Relaxed structures: I4/m Nb5Te4(100) on Cmcm Zr3AlN(001)

3 cells of Nb5Te4(100) on 6 of Zr3AlN(001), with [010] along [100]; the film is strained by +4.3% and −2.5% in the plane and +0.0% along its normal. The learned potential PET-MAD placed the film on the substrate, for up to three pairs of terminations. DFT then relaxed up to 6 Å on each side of the interface, with the rest of the substrate held and the rest of the film rigid, and the same atoms of each slab alone.

The interface (18 Al, 18 N, 45 Nb, 36 Te and 54 Zr atoms), relaxed in r2SCAN+rVV10:
171
Lattice="10.0835 0 0 0 11.5269 0 0 0 43.2" pbc="T T F"
Zr -0.001 4.277 7.014
Zr 3.36 4.277 7.014
Zr 6.721 4.277 7.014
Zr 1.68 10.04 7.014
Zr 5.041 10.04 7.014
Zr 8.402 10.04 7.014
N 1.675 5.654 7.246
N 5.036 5.654 7.246
N 8.397 5.654 7.246
N 3.355 11.417 7.246
N 6.717 11.417 7.246
N 10.078 11.417 7.246
Zr 1.678 1.387 7.698
Zr 5.039 1.387 7.698
Zr 8.4 1.387 7.698
Zr 3.358 7.151 7.698
Zr 6.719 7.151 7.698
Zr 10.081 7.151 7.698
Al 0.002 2.875 9.516
Al 3.363 2.875 9.516
Al 6.724 2.875 9.516
Al 1.682 8.638 9.516
Al 5.043 8.638 9.516
Al 8.405 8.638 9.516
Zr 1.681 5.211 9.573
Zr 5.043 5.211 9.573
Zr 8.404 5.211 9.573
Zr 0.001 10.974 9.573
Zr 3.362 10.974 9.573
Zr 6.723 10.974 9.573
Zr 1.68 1.462 11.403
Zr 5.041 1.462 11.403
Zr 8.402 1.462 11.403
Zr -0.001 7.225 11.403
Zr 3.36 7.225 11.403
Zr 6.721 7.225 11.403
N 0 0 11.789
N 3.361 0 11.789
N 6.722 0 11.789
N 1.681 5.763 11.789
N 5.042 5.763 11.789
N 8.403 5.763 11.789
Zr 0 4.301 12.171
Zr 3.361 4.301 12.171
Zr 6.722 4.301 12.171
Zr 1.681 10.064 12.171
Zr 5.042 10.064 12.171
Zr 8.403 10.064 12.171
Zr 3.377 0.524 14.012
Zr 6.732 0.522 14.05
Zr 10.07 0.469 14.037
Al 1.648 2.83 13.993
Al 5.061 2.842 14.027
Al 8.436 2.824 14.044
Zr 1.684 6.317 14.016
Zr 5.059 6.264 14.004
Zr 8.404 6.308 14.036
Al 3.413 8.619 14.009
Al 10.072 8.627 14.036
Al 6.695 8.62 14.057
Zr 3.312 4.28 15.847
Zr 0.035 4.342 15.874
Zr 6.778 4.278 15.91
Zr 1.752 10.017 15.889
Zr 8.357 10.057 15.948
Zr 5.048 10.118 15.951
N 5.051 5.729 16.188
N 3.379 0.002 16.256
N 6.718 0.006 16.329
N 1.683 5.799 16.253
N 8.447 5.802 16.252
N 0.017 11.451 16.267
Zr 1.677 1.423 16.526
Zr 3.408 7.214 16.555
Zr 6.678 7.201 16.625
Zr 5.022 1.544 16.691
Zr 8.483 1.452 16.713
Zr 0.074 7.326 16.705
Zr 4.875 5.012 18.289
Zr 0.149 10.625 18.328
Zr 8.635 5.312 18.419
Al 3.073 2.793 18.531
Al 6.753 2.756 18.471
Al 0.307 2.996 18.465
Zr 1.756 5.385 18.491
Al 4.888 8.73 18.489
Zr 3.314 11.307 18.582
Al 2.156 8.62 18.732
Zr 6.577 11.283 18.688
Te 8.136 8.577 18.752
Te 9.02 0.974 19.924
Al 0.161 7.327 19.96
Te 6.741 4.646 20.278
Nb 4.914 2.197 20.524
Nb 4.969 6.853 20.672
Nb 4.788 9.989 20.847
Te 3.216 4.533 21.357
Nb 7.8 6.867 21.433
Nb 7.606 10.086 21.412
Te 2.971 0.507 21.744
Nb 7.357 2.366 21.726
Te 2.843 8.234 21.992
Nb 5.835 0.314 22.644
Nb 5.842 4.855 22.782
Nb 5.877 8.361 22.769
Te 8.748 4.57 23.231
Te 8.736 0.515 23.335
Te 8.879 8.416 23.363
Nb 4.311 2.575 23.486
Nb 4.025 6.593 23.92
Nb 4.001 10.074 23.892
Nb 6.94 2.568 24.435
Nb 7.109 6.551 24.642
Nb 7.06 10.138 24.668
Te 1.541 2.595 24.878
Te 1.442 6.404 24.942
Te 1.456 10.275 24.965
Te 5.178 0.625 25.51
Te 5.213 4.515 25.546
Te 5.227 8.328 25.76
Nb 9.725 0.648 25.982
Nb 9.725 4.491 25.982
Nb 9.725 8.333 25.982
Nb 2.636 0.682 26.727
Nb 2.636 4.524 26.727
Nb 2.636 8.367 26.727
Te 8.004 2.558 27.249
Te 8.004 6.4 27.249
Te 8.004 10.242 27.249
Nb 0.819 2.574 27.885
Nb 0.819 6.416 27.885
Nb 0.819 10.258 27.885
Te 3.721 2.572 28.517
Te 3.721 6.414 28.517
Te 3.721 10.257 28.517
Nb 9.084 0.612 29.042
Nb 9.084 4.455 29.042
Nb 9.084 8.297 29.042
Nb 1.996 0.64 29.785
Nb 1.996 4.483 29.785
Nb 1.996 8.325 29.785
Te 6.482 0.677 30.126
Te 6.482 4.52 30.126
Te 6.482 8.362 30.126
Te 0.199 2.555 30.822
Te 0.199 6.398 30.822
Te 0.199 10.24 30.822
Nb 4.66 2.591 31.173
Nb 4.66 6.433 31.173
Nb 4.66 10.275 31.173
Nb 7.689 2.591 31.891
Nb 7.689 6.433 31.891
Nb 7.689 10.276 31.891
Te 2.936 0.663 32.511
Te 2.936 4.505 32.511
Te 2.936 8.348 32.511
Nb 5.867 0.669 32.969
Nb 5.867 4.511 32.969
Nb 5.867 8.353 32.969
Te 8.706 0.667 33.8
Te 8.706 4.509 33.8
Te 8.706 8.351 33.8
Nb 4.239 2.583 34.222
Nb 4.239 6.426 34.222
Nb 4.239 10.268 34.222
Nb 6.769 2.586 34.803
Nb 6.769 6.429 34.803
Nb 6.769 10.271 34.803
Te 5.106 0.662 36.239
Te 5.106 4.504 36.239
Te 5.106 8.347 36.239

The strained slab of I4/m Nb5Te4(100) alone (45 Nb and 36 Te atoms), relaxed in r2SCAN+rVV10:
81
Lattice="10.0835 0 0 0 11.5269 0 0 0 30.24" pbc="T T F"
Te 6.785 8.359 6.64
Te 6.647 0.635 7.171
Te 6.643 4.555 7.171
Nb 5.04 6.758 8.27
Nb 5.041 9.962 8.271
Nb 4.904 2.592 8.439
Nb 7.593 6.728 8.857
Nb 7.593 9.99 8.858
Nb 7.405 2.596 9.177
Te 3.148 0.518 9.295
Te 3.15 4.673 9.288
Te 2.982 8.36 9.393
Nb 5.954 0.373 10.096
Nb 5.955 4.817 10.096
Nb 5.923 8.358 10.275
Te 8.852 0.572 10.604
Te 8.855 4.619 10.602
Te 8.925 8.358 10.71
Nb 4.346 2.599 11.021
Nb 4.084 6.586 11.353
Nb 4.085 10.131 11.355
Nb 7.16 2.598 11.89
Nb 7.181 6.504 12.052
Nb 7.179 10.208 12.051
Te 1.623 2.602 12.314
Te 1.531 6.437 12.367
Te 1.532 10.291 12.367
Te 5.333 0.652 12.952
Te 5.333 4.541 12.953
Te 5.346 8.357 13.189
Nb 9.822 0.666 13.376
Nb 9.822 4.508 13.376
Nb 9.822 8.351 13.376
Nb 2.734 0.7 14.121
Nb 2.734 4.542 14.121
Nb 2.734 8.385 14.121
Te 8.102 2.575 14.643
Te 8.102 6.418 14.643
Te 8.102 10.26 14.643
Nb 0.916 2.592 15.279
Nb 0.916 6.434 15.279
Nb 0.916 10.276 15.279
Te 3.818 2.59 15.91
Te 3.818 6.432 15.91
Te 3.818 10.274 15.91
Nb 9.182 0.63 16.436
Nb 9.182 4.473 16.436
Nb 9.182 8.315 16.436
Nb 2.094 0.658 17.179
Nb 2.094 4.501 17.179
Nb 2.094 8.343 17.179
Te 6.579 0.695 17.519
Te 6.579 4.538 17.519
Te 6.579 8.38 17.519
Te 0.296 2.573 18.215
Te 0.296 6.415 18.215
Te 0.296 10.258 18.215
Nb 4.757 2.609 18.567
Nb 4.757 6.451 18.567
Nb 4.757 10.293 18.567
Nb 7.787 2.609 19.284
Nb 7.787 6.451 19.284
Nb 7.787 10.293 19.284
Te 3.033 0.681 19.905
Te 3.033 4.523 19.905
Te 3.033 8.366 19.905
Nb 5.964 0.687 20.363
Nb 5.964 4.529 20.363
Nb 5.964 8.371 20.363
Te 8.803 0.685 21.194
Te 8.803 4.527 21.194
Te 8.803 8.369 21.194
Nb 4.336 2.601 21.616
Nb 4.336 6.444 21.616
Nb 4.336 10.286 21.616
Nb 6.866 2.604 22.197
Nb 6.866 6.447 22.197
Nb 6.866 10.289 22.197
Te 5.204 0.68 23.632
Te 5.204 4.522 23.632
Te 5.204 8.364 23.632

The interface (18 Al, 18 N, 45 Nb, 36 Te and 54 Zr atoms), relaxed in r2SCAN+rVV10:
171
Lattice="10.0835 0 0 0 11.5269 0 0 0 43.2" pbc="T T F"
Al 0 2.862 6.661
Al 3.361 2.862 6.661
Al 6.722 2.862 6.661
Al 1.68 8.626 6.661
Al 5.041 8.626 6.661
Al 8.402 8.626 6.661
Zr 1.677 5.264 6.873
Zr 5.038 5.264 6.873
Zr 8.399 5.264 6.873
Zr 3.358 11.027 6.873
Zr 6.719 11.027 6.873
Zr 10.08 11.027 6.873
Zr 1.678 1.478 8.604
Zr 5.039 1.478 8.604
Zr 8.401 1.478 8.604
Zr 3.359 7.241 8.604
Zr 6.72 7.241 8.604
Zr 10.081 7.241 8.604
N 1.678 5.746 9.008
N 5.039 5.746 9.008
N 8.4 5.746 9.008
N 3.358 11.509 9.008
N 6.72 11.509 9.008
N 10.081 11.509 9.008
Zr 3.359 4.288 9.366
Zr 6.72 4.288 9.366
Zr 10.081 4.288 9.366
Zr 1.678 10.052 9.366
Zr 5.04 10.052 9.366
Zr 8.401 10.052 9.366
Zr 0 0.529 11.216
Zr 3.361 0.529 11.216
Zr 6.722 0.529 11.216
Al 1.68 2.848 11.235
Al 5.042 2.848 11.235
Al 8.403 2.848 11.235
Zr 1.681 6.293 11.216
Zr 5.042 6.293 11.216
Zr 8.403 6.293 11.216
Al 0 8.612 11.235
Al 3.361 8.612 11.235
Al 6.722 8.612 11.235
Zr 0 4.301 13.076
Zr 3.361 4.301 13.076
Zr 6.722 4.301 13.076
Zr 1.681 10.064 13.076
Zr 5.042 10.064 13.076
Zr 8.403 10.064 13.076
N 0 0 13.458
N 3.361 0 13.458
N 6.722 0 13.458
N 1.681 5.763 13.458
N 5.042 5.763 13.458
N 8.403 5.763 13.458
Zr -0.001 7.222 13.841
Zr 1.682 1.46 13.852
Zr 5.042 1.474 13.877
Zr 8.406 1.458 13.855
Zr 3.37 7.228 13.867
Zr 6.725 7.237 13.853
Zr 0.04 10.963 15.642
Al 3.345 2.897 15.741
Al 10.08 2.891 15.73
Zr 5.077 5.228 15.702
Zr 1.686 5.259 15.681
Zr 8.384 5.271 15.705
Al 1.667 8.592 15.742
Zr 3.362 10.962 15.674
Zr 6.7 10.988 15.698
Al 6.757 2.922 15.777
Al 8.417 8.62 15.761
Al 5.064 8.654 15.766
Zr 5.037 1.432 17.526
Zr 3.405 7.185 17.615
Zr 6.721 7.181 17.612
Zr 1.683 1.36 17.682
Zr 8.399 1.478 17.711
N 9.998 11.462 17.698
N 1.725 5.661 17.818
Zr 10.051 7.2 17.811
N 3.432 11.457 17.916
N 5.118 5.703 18.032
N 6.696 11.507 17.953
N 8.366 5.733 18.058
Zr 3.446 4.323 18.239
Zr 10.052 4.298 18.255
Zr 1.74 9.977 18.263
Zr 5.053 10.088 18.34
Zr 8.439 10.116 18.297
Zr 6.819 4.29 18.474
Te 1.75 7.658 20.155
Te 0.899 0.114 20.273
Te 1.718 3.615 20.376
Nb 9.305 2.26 20.701
Nb 9.516 9.26 20.859
Nb 9.549 5.708 21.102
Te 7.625 11.461 21.729
Nb 2.22 9.823 21.988
Te 7.525 3.866 22.099
Te 7.638 7.627 22.148
Nb 2.23 1.575 22.187
Nb 1.93 5.746 22.227
Nb 0.368 3.533 22.978
Nb 0.426 7.927 23.009
Nb 0.24 11.478 22.977
Te 3.368 7.734 23.639
Te 3.849 11.421 23.558
Te 3.366 3.755 23.661
Nb 8.585 1.806 24.023
Nb 9.012 5.726 23.985
Nb 8.614 9.638 24.044
Nb 1.733 1.64 24.845
Nb 1.719 9.83 24.827
Nb 1.565 5.733 24.88
Te 6.217 5.717 25.246
Te 6.136 1.894 25.279
Te 6.155 9.533 25.29
Te 9.913 3.689 25.833
Te 9.922 7.764 25.856
Te 9.824 11.501 25.868
Nb 4.335 3.807 26.309
Nb 4.335 7.649 26.309
Nb 4.335 11.491 26.309
Nb 7.33 3.773 27.054
Nb 7.33 7.615 27.054
Nb 7.33 11.458 27.054
Te 2.614 1.898 27.576
Te 2.614 5.74 27.576
Te 2.614 9.582 27.576
Nb 5.512 1.881 28.212
Nb 5.512 5.724 28.212
Nb 5.512 9.566 28.212
Te 8.414 1.883 28.844
Te 8.414 5.725 28.844
Te 8.414 9.568 28.844
Nb 3.694 0 29.369
Nb 3.694 3.843 29.369
Nb 3.694 7.685 29.369
Nb 6.69 3.815 30.112
Nb 6.69 7.657 30.112
Nb 6.69 11.499 30.112
Te 1.092 3.778 30.453
Te 1.092 7.62 30.453
Te 1.092 11.462 30.453
Te 4.892 1.9 31.149
Te 4.892 5.742 31.149
Te 4.892 9.585 31.149
Nb 9.353 1.864 31.5
Nb 9.353 5.707 31.5
Nb 9.353 9.549 31.5
Nb 2.299 1.864 32.218
Nb 2.299 5.706 32.218
Nb 2.299 9.549 32.218
Te 7.629 3.792 32.838
Te 7.629 7.634 32.838
Te 7.629 11.477 32.838
Nb 0.477 3.786 33.296
Nb 0.477 7.629 33.296
Nb 0.477 11.471 33.296
Te 3.316 3.788 34.127
Te 3.316 7.631 34.127
Te 3.316 11.473 34.127
Nb 8.932 1.872 34.549
Nb 8.932 5.714 34.549
Nb 8.932 9.556 34.549
Nb 1.379 1.869 35.131
Nb 1.379 5.711 35.131
Nb 1.379 9.553 35.131
Te 9.8 3.793 36.566
Te 9.8 7.635 36.566
Te 9.8 11.478 36.566
